Relaxed structures: Ta2NbIn2Se6

Films of Ta2NbIn2Se6 with (10-11) faces were cut to different thicknesses. Each has the bulk's composition, and bare surfaces. Indices refer to the conventional cell of the ordered crystal (R32). The in-plane lattice was held at the bulk's, and all atoms relaxed.

Ta2NbIn2Se6 (R32), relaxed in PBEsol:
{"group": "R32", "cell": {"a": 5.964, "c": 24.54}, "sites": [["In", "6c", 0, 0, 0.1666], ["Nb", "3a", 0, 0, 0], ["Se", "18f", 0.001, 0.3313, 0.4009], ["Ta", "6c", 0, 0, 0.333]]}

The (10-11) surface of Ta2NbIn2Se6 (R32), 5.1 Å film, relaxed in r2SCAN:
11
Lattice="8.9952 -0.0033 0 -2.0358 5.7024 0 0 0 17.0638" pbc="T T F"
Se 0.855 2.758 6.052
In 3.641 3.041 6.837
Ta 0.256 0.724 7.371
Se 6.948 1.714 7.616
Se 2.778 0.101 7.731
Nb -0.03 3.296 8.532
Se 6.779 4.744 9.333
Se 2.53 3.351 9.448
Ta 1.377 1.124 9.693
In 6.285 0.769 10.226
Se -0.375 2.319 11.012

The (10-11) surface of Ta2NbIn2Se6 (R32), 5.1 Å film, relaxed in PBEsol:
11
Lattice="8.8758 0.0021 0 -2.0054 5.617 0 0 0 17.0638" pbc="T T F"
Se 1.01 2.792 6.138
In 3.691 3.033 7.142
Ta 0.362 0.686 7.342
Se 6.937 1.763 7.417
Se 2.844 0.137 7.829
Nb -0.034 3.262 8.532
Se 6.59 4.641 9.235
Se 2.392 3.307 9.646
Ta 1.293 1.019 9.722
In 6.105 0.728 9.921
Se -0.543 2.238 10.925

The (10-11) surface of Ta2NbIn2Se6 (R32), 10.1 Å film, relaxed in r2SCAN:
22
Lattice="8.9952 -0.0033 0 -2.0358 5.7024 0 0 0 22.1195" pbc="T T F"
Se 1.518 2.768 6.155
Se 7.233 1.474 7.004
Ta 0.583 0.771 7.235
In 3.639 4.19 7.463
Se 0.884 5.641 8.072
Nb 0.053 3.135 8.486
Se 6.816 4.511 8.788
In 5.397 1.795 9.278
Se 2.223 2.957 9.944
Ta 1.355 0.514 10.146
Se 8.171 1.839 10.609
Se 3.539 0.185 11.51
Ta 0.658 3.48 11.973
Se -1.561 4.821 12.176
In 5.714 1.908 12.842
Se 2.895 3.111 13.332
Nb 2.042 0.63 13.633
Se -0.188 2.043 14.047
In 5.558 4.875 14.656
Ta 1.093 4.168 14.884
Se 4.496 0.497 15.115
Se -0.895 5.121 15.964

The (10-11) surface of Ta2NbIn2Se6 (R32), 10.1 Å film, relaxed in PBEsol:
22
Lattice="8.8758 0.0021 0 -2.0054 5.617 0 0 0 22.1195" pbc="T T F"
Se 1.555 2.755 6.282
Se 7.163 1.472 7.093
Ta 0.621 0.715 7.26
In 3.702 4.241 7.572
Se 0.925 5.565 8.123
Nb 0.071 3.091 8.536
Se 6.709 4.435 8.818
In 5.224 1.754 9.347
Se 2.234 2.923 9.964
Ta 1.348 0.503 10.166
Se 8.034 1.796 10.609
Se 3.528 0.188 11.511
Ta 0.646 3.419 11.954
Se -1.572 4.73 12.156
In 5.729 1.935 12.772
Se 2.882 3.069 13.302
Nb 2.001 0.613 13.584
Se -0.227 1.987 13.996
In 5.332 4.823 14.548
Ta 1.075 4.044 14.859
Se 4.408 0.489 15.026
Se -0.941 5.03 15.838

The (10-11) surface of Ta2NbIn2Se6 (R32), 15.2 Å film, relaxed in r2SCAN:
33
Lattice="8.9952 -0.0033 0 -2.0358 5.7024 0 0 0 27.1752" pbc="T T F"
Se 1.567 2.78 6.129
Se 7.262 1.49 6.965
Ta 0.605 0.787 7.184
In 3.678 4.211 7.46
Se 0.894 5.645 8.038
Nb 0.075 3.127 8.458
Se 6.84 4.527 8.732
In 5.377 1.783 9.243
Se 2.241 2.953 9.894
Ta 1.371 0.527 10.138
Se 8.178 1.837 10.556
Se 3.559 0.181 11.509
Ta 0.68 3.45 11.899
Se -1.525 4.815 12.156
In 5.596 1.989 12.809
Se 2.877 3.204 13.242
Nb 2.032 0.73 13.588
Se -0.188 2.109 13.933
In 5.436 5.147 14.366
Se 4.233 0.441 15.019
Ta 1.357 3.691 15.277
Se -0.838 5.04 15.666
Se 3.534 3.393 16.619
Ta 2.672 0.992 17.037
Se 0.462 2.318 17.281
In 5.735 5.126 17.932
Se 4.902 0.62 18.443
Nb 2.028 3.825 18.717
Se -0.2 5.254 19.137
In 7.549 2.379 19.714
Ta 3.1 1.678 19.991
Se 4.462 3.705 20.21
Se 1.093 2.611 21.046

The (10-11) surface of Ta2NbIn2Se6 (R32), 15.2 Å film, relaxed in PBEsol:
33
Lattice="8.8758 0.0021 0 -2.0054 5.617 0 0 0 27.1752" pbc="T T F"
Se 1.574 2.75 6.293
Se 7.176 1.467 7.097
Ta 0.626 0.712 7.266
In 3.715 4.232 7.596
Se 0.926 5.556 8.13
Nb 0.07 3.085 8.542
Se 6.712 4.436 8.824
In 5.194 1.723 9.356
Se 2.235 2.913 9.946
Ta 1.353 0.506 10.19
Se 8.038 1.796 10.604
Se 3.542 0.198 11.549
Ta 0.661 3.41 11.919
Se -1.539 4.744 12.203
In 5.709 2.072 12.764
Se 2.865 3.164 13.234
Nb 2.005 0.723 13.588
Se -0.207 2.067 13.941
In 5.153 5.04 14.41
Se 4.207 0.462 14.972
Ta 1.343 3.654 15.256
Se -0.858 4.96 15.626
Se 3.526 3.352 16.571
Ta 2.647 0.968 16.985
Se 0.439 2.273 17.229
In 5.773 5.097 17.819
Se 4.885 0.619 18.351
Nb 2.006 3.777 18.634
Se -0.222 5.147 19.045
In 7.333 2.359 19.579
Ta 3.078 1.589 19.909
Se 4.402 3.644 20.079
Se 1.053 2.565 20.882
